Relaxed structures: P63/mmc WSe2(0001) on P2/c YTaO4(001)

6 cells of WSe2(0001) on 2 of YTaO4(001), with [1-100] along [010]; the film is strained by +3.2% and −5.0% in the plane and +0.9% along its normal. The learned potential PET-MAD placed the film on the substrate, for up to three pairs of terminations. DFT then relaxed up to 6 Å on each side of the interface, with the rest of the substrate held and the rest of the film rigid, and the same atoms of each slab alone.

The strained slab of P63/mmc WSe2(0001) alone (48 Se and 24 W atoms), relaxed in r2SCAN+rVV10:
72
Lattice="0 5.4317 0 -10.2164 0 0 0 0 38.4" pbc="T T F"
Se -9.435 1.612 7.545
Se -6.03 1.612 7.545
Se -2.624 1.612 7.545
Se -7.732 4.327 7.545
Se -4.327 4.327 7.545
Se -0.922 4.327 7.545
W -7.732 0.74 9.217
W -4.327 0.74 9.217
W -0.922 0.74 9.217
W -9.435 3.456 9.218
W -6.03 3.456 9.218
W -2.624 3.456 9.218
Se -9.435 1.611 10.89
Se -6.03 1.611 10.889
Se -2.624 1.612 10.89
Se -7.732 4.328 10.89
Se -4.327 4.328 10.89
Se -0.921 4.328 10.89
Se -7.73 2.421 14.153
Se -4.324 2.421 14.153
Se -0.919 2.421 14.153
Se -9.432 5.137 14.153
Se -6.027 5.137 14.153
Se -2.621 5.137 14.153
W -7.73 0.579 15.831
W -4.324 0.579 15.831
W -0.919 0.579 15.831
W -9.432 3.295 15.831
W -6.027 3.295 15.831
W -2.622 3.295 15.831
Se -7.73 2.42 17.509
Se -4.324 2.42 17.509
Se -0.919 2.42 17.509
Se -9.432 5.136 17.509
Se -6.027 5.136 17.509
Se -2.622 5.136 17.509
Se -7.735 0.579 20.762
Se -4.329 0.579 20.762
Se -0.924 0.579 20.762
Se -9.437 3.295 20.762
Se -6.032 3.295 20.762
Se -2.626 3.295 20.762
W -7.735 2.422 22.439
W -4.329 2.422 22.439
W -0.924 2.422 22.439
W -9.438 5.138 22.439
W -6.032 5.138 22.439
W -2.627 5.138 22.439
Se -7.735 0.58 24.116
Se -4.329 0.58 24.116
Se -0.924 0.58 24.116
Se -9.438 3.296 24.116
Se -6.032 3.296 24.116
Se -2.627 3.296 24.116
Se -7.722 2.435 27.459
Se -4.316 2.435 27.459
Se -0.911 2.435 27.459
Se -9.425 5.151 27.459
Se -6.019 5.151 27.459
Se -2.614 5.151 27.459
W -7.722 0.591 29.131
W -4.316 0.591 29.131
W -0.911 0.591 29.131
W -9.425 3.307 29.131
W -6.019 3.307 29.131
W -2.614 3.307 29.131
Se -7.719 2.432 30.806
Se -4.314 2.432 30.806
Se -0.908 2.432 30.806
Se -9.422 5.148 30.806
Se -6.017 5.148 30.806
Se -2.611 5.148 30.806
